Relaxed structures: I4/mmm Hf3Te2(001) on Pmmn CuTe(001)

10 cells of Hf3Te2(001) on 11 of CuTe(001), with [010] along [2-10]; the film is strained by +2.7% and +0.7% in the plane and −0.9% along its normal. The learned potential PET-MAD placed the film on the substrate, for up to three pairs of terminations. DFT then relaxed up to 6 Å on each side of the interface, with the rest of the substrate held and the rest of the film rigid, and the same atoms of each slab alone.

The interface (44 Cu, 60 Hf and 84 Te atoms), relaxed in r2SCAN+rVV10:
188
Lattice="-6.3897 3.9844 0 -9.5846 -15.9377 0 0 0 43.2" pbc="T T F"
Te -14.379 -11.966 6.989
Te -11.184 -11.966 6.989
Te -7.99 -11.966 6.989
Te -11.184 -7.982 6.989
Te -7.989 -7.982 6.989
Te -11.184 -3.997 6.989
Te -7.989 -3.997 6.989
Te -4.795 -3.997 6.989
Te -7.989 -0.013 6.989
Te -4.795 -0.013 6.989
Te -1.6 -0.013 6.989
Cu -11.181 -13.959 8.652
Cu -14.375 -9.975 8.652
Cu -11.181 -9.975 8.652
Cu -7.986 -9.975 8.652
Cu -11.181 -5.99 8.652
Cu -7.986 -5.99 8.652
Cu -4.791 -5.99 8.652
Cu -7.986 -2.006 8.652
Cu -4.791 -2.006 8.652
Cu -1.596 -2.006 8.652
Cu -4.791 1.979 8.652
Cu -12.774 -11.962 9.17
Cu -9.579 -11.962 9.17
Cu -12.774 -7.977 9.17
Cu -9.579 -7.977 9.17
Cu -6.384 -7.977 9.17
Cu -9.579 -3.993 9.17
Cu -6.384 -3.993 9.17
Cu -3.189 -3.993 9.17
Cu -6.384 -0.008 9.17
Cu -3.189 -0.008 9.17
Cu -6.384 3.976 9.17
Te -9.587 -13.953 10.824
Te -12.782 -9.969 10.824
Te -9.587 -9.969 10.824
Te -6.393 -9.969 10.824
Te -9.587 -5.984 10.824
Te -6.393 -5.984 10.824
Te -9.587 -2 10.824
Te -6.393 -2 10.824
Te -3.198 -2 10.824
Te -6.393 1.985 10.824
Te -3.198 1.985 10.824
Te -11.19 -11.953 13.945
Te -7.981 -11.961 13.942
Te -7.992 -7.965 13.949
Te -4.796 -7.972 13.942
Te -7.982 -3.993 13.944
Te -7.995 0.004 13.946
Te -4.791 -0.007 13.941
Te -14.38 -11.952 13.954
Te -11.18 -7.979 13.956
Te -4.793 -3.989 13.956
Te -1.595 -0.01 13.951
Cu -11.213 -13.949 15.575
Cu -14.346 -9.963 15.595
Cu -11.217 -9.967 15.596
Cu -7.948 -9.965 15.574
Cu -11.215 -5.98 15.581
Cu -7.964 -5.978 15.594
Cu -4.812 -5.982 15.587
Cu -7.979 -1.995 15.571
Cu -4.793 -1.995 15.589
Cu -1.607 -1.996 15.596
Cu -4.774 1.987 15.58
Cu -9.582 -15.932 16.116
Cu -12.787 -11.958 16.142
Cu -9.58 -11.954 16.074
Cu -12.783 -7.977 16.144
Cu -9.582 -7.976 16.11
Cu -6.391 -7.959 16.127
Cu -9.585 -4.004 16.085
Cu -6.39 -3.979 16.136
Cu -3.197 -3.997 16.126
Cu -6.389 0.014 16.095
Cu -3.199 -0.022 16.118
Te -9.599 -13.921 17.74
Te -9.571 -9.982 17.735
Te -9.581 -2.034 17.742
Te -12.779 -9.97 17.806
Te -6.389 -9.95 17.774
Te -9.598 -5.983 17.75
Te -6.384 -5.967 17.793
Te -6.395 -1.956 17.756
Te -3.202 -2.013 17.784
Te -6.378 1.999 17.759
Te -3.196 1.963 17.767
Te -12.182 -12.647 21.332
Te -7.087 -11.464 21.324
Te -5.156 -8.271 21.313
Te -6.444 -3.107 21.345
Te -4.527 0.096 21.309
Te -8.994 -14.662 21.353
Te -10.277 -9.455 21.358
Te -8.355 -6.287 21.355
Te -3.242 -5.07 21.352
Te -1.331 -1.894 21.356
Hf -9.634 -12.058 22.649
Hf -7.711 -8.873 22.649
Hf -8.999 -3.69 22.649
Hf -7.074 -0.503 22.649
Hf -1.973 0.695 22.648
Hf -12.832 -10.064 22.654
Hf -10.921 -6.872 22.651
Hf -5.796 -5.689 22.654
Hf -3.891 -2.487 22.654
Hf -5.155 2.678 22.651
Hf -8.999 -14.652 24.336
Hf -12.187 -12.654 24.331
Hf -7.083 -11.46 24.329
Hf -10.273 -9.464 24.338
Hf -5.16 -8.272 24.326
Hf -8.358 -6.282 24.337
Hf -3.242 -5.082 24.336
Hf -6.444 -3.096 24.334
Hf -1.328 -1.895 24.337
Hf -4.524 0.096 24.325
Hf -9.635 -12.057 26.027
Hf -12.83 -10.065 26.027
Hf -7.718 -8.87 26.027
Hf -10.913 -6.878 26.027
Hf -5.801 -5.682 26.027
Hf -8.996 -3.69 26.027
Hf -3.884 -2.495 26.027
Hf -7.079 -0.503 26.027
Hf -1.967 0.693 26.027
Hf -5.162 2.685 26.027
Te -8.997 -14.649 27.328
Te -12.192 -12.656 27.328
Te -7.08 -11.461 27.328
Te -10.275 -9.469 27.328
Te -5.163 -8.273 27.328
Te -8.358 -6.281 27.328
Te -3.246 -5.086 27.328
Te -6.441 -3.094 27.328
Te -1.329 -1.898 27.328
Te -4.524 0.094 27.328
Te -9.635 -12.059 30.405
Te -12.83 -10.067 30.405
Te -7.718 -8.872 30.405
Te -10.913 -6.88 30.405
Te -5.801 -5.684 30.405
Te -8.996 -3.692 30.405
Te -3.884 -2.497 30.405
Te -7.079 -0.504 30.405
Te -1.967 0.691 30.405
Te -5.162 2.683 30.405
Hf -8.994 -14.647 31.705
Hf -12.189 -12.655 31.705
Hf -7.077 -11.46 31.705
Hf -10.272 -9.467 31.705
Hf -5.16 -8.272 31.705
Hf -8.355 -6.28 31.705
Hf -3.243 -5.085 31.705
Hf -6.438 -3.092 31.705
Hf -1.326 -1.897 31.705
Hf -4.521 0.095 31.705
Hf -9.632 -12.059 33.38
Hf -12.827 -10.067 33.38
Hf -7.715 -8.871 33.38
Hf -10.91 -6.879 33.38
Hf -5.798 -5.684 33.38
Hf -8.993 -3.692 33.38
Hf -3.881 -2.496 33.38
Hf -7.076 -0.504 33.38
Hf -1.964 0.691 33.38
Hf -5.159 2.683 33.38
Hf -8.995 -14.65 35.043
Hf -12.19 -12.658 35.043
Hf -7.078 -11.462 35.043
Hf -10.273 -9.47 35.043
Hf -5.162 -8.275 35.043
Hf -8.356 -6.283 35.043
Hf -3.245 -5.087 35.043
Hf -6.439 -3.095 35.043
Hf -1.328 -1.9 35.043
Hf -4.522 0.093 35.043
Te -9.632 -12.061 36.348
Te -12.827 -10.069 36.348
Te -7.715 -8.873 36.348
Te -10.91 -6.881 36.348
Te -5.798 -5.686 36.348
Te -8.993 -3.694 36.348
Te -3.881 -2.498 36.348
Te -7.076 -0.506 36.348
Te -1.965 0.689 36.348
Te -5.159 2.682 36.348

The strained slab of I4/mmm Hf3Te2(001) alone (60 Hf and 40 Te atoms), relaxed in r2SCAN+rVV10:
100
Lattice="-6.3897 3.9844 0 -9.5846 -15.9377 0 0 0 28" pbc="T T F"
Te -8.996 -14.645 6.472
Te -12.191 -12.653 6.472
Te -7.079 -11.457 6.472
Te -10.274 -9.465 6.472
Te -5.162 -8.27 6.472
Te -8.357 -6.278 6.472
Te -3.245 -5.082 6.472
Te -6.44 -3.09 6.472
Te -1.328 -1.895 6.472
Te -4.523 0.098 6.472
Hf -9.635 -12.055 7.798
Hf -12.829 -10.063 7.798
Hf -7.718 -8.867 7.798
Hf -10.912 -6.875 7.798
Hf -5.801 -5.68 7.798
Hf -8.996 -3.688 7.798
Hf -3.884 -2.492 7.798
Hf -7.079 -0.5 7.798
Hf -1.967 0.695 7.798
Hf -5.162 2.687 7.798
Hf -8.995 -14.645 9.467
Hf -12.19 -12.653 9.467
Hf -7.078 -11.457 9.467
Hf -10.273 -9.465 9.467
Hf -5.161 -8.27 9.467
Hf -8.356 -6.278 9.467
Hf -3.244 -5.082 9.467
Hf -6.439 -3.09 9.467
Hf -1.328 -1.895 9.467
Hf -4.522 0.097 9.467
Hf -9.635 -12.054 11.161
Hf -12.829 -10.062 11.161
Hf -7.718 -8.867 11.161
Hf -10.913 -6.875 11.161
Hf -5.801 -5.679 11.161
Hf -8.996 -3.687 11.161
Hf -3.884 -2.492 11.161
Hf -7.079 -0.499 11.161
Hf -1.967 0.696 11.161
Hf -5.162 2.688 11.161
Te -8.996 -14.645 12.462
Te -12.191 -12.653 12.462
Te -7.079 -11.458 12.462
Te -10.274 -9.466 12.462
Te -5.162 -8.27 12.462
Te -8.357 -6.278 12.462
Te -3.246 -5.083 12.462
Te -6.44 -3.091 12.462
Te -1.329 -1.895 12.462
Te -4.524 0.097 12.462
Te -9.635 -12.056 15.539
Te -12.83 -10.064 15.539
Te -7.718 -8.869 15.539
Te -10.913 -6.877 15.539
Te -5.801 -5.681 15.539
Te -8.996 -3.689 15.539
Te -3.884 -2.494 15.539
Te -7.079 -0.501 15.539
Te -1.967 0.694 15.539
Te -5.162 2.686 15.539
Hf -8.994 -14.644 16.838
Hf -12.188 -12.652 16.838
Hf -7.077 -11.456 16.838
Hf -10.272 -9.464 16.838
Hf -5.16 -8.269 16.838
Hf -8.355 -6.277 16.838
Hf -3.243 -5.081 16.838
Hf -6.438 -3.089 16.838
Hf -1.326 -1.894 16.838
Hf -4.521 0.098 16.838
Hf -9.632 -12.056 18.513
Hf -12.826 -10.064 18.513
Hf -7.715 -8.868 18.513
Hf -10.909 -6.876 18.513
Hf -5.798 -5.681 18.513
Hf -8.992 -3.689 18.513
Hf -3.881 -2.493 18.513
Hf -7.076 -0.501 18.513
Hf -1.964 0.694 18.513
Hf -5.159 2.687 18.513
Hf -8.995 -14.647 20.177
Hf -12.19 -12.655 20.177
Hf -7.078 -11.459 20.177
Hf -10.273 -9.467 20.177
Hf -5.161 -8.272 20.177
Hf -8.356 -6.279 20.177
Hf -3.244 -5.084 20.177
Hf -6.439 -3.092 20.177
Hf -1.327 -1.897 20.177
Hf -4.522 0.096 20.177
Te -9.632 -12.058 21.482
Te -12.827 -10.066 21.482
Te -7.715 -8.87 21.482
Te -10.91 -6.878 21.482
Te -5.798 -5.683 21.482
Te -8.993 -3.69 21.482
Te -3.881 -2.495 21.482
Te -7.076 -0.503 21.482
Te -1.964 0.692 21.482
Te -5.159 2.685 21.482
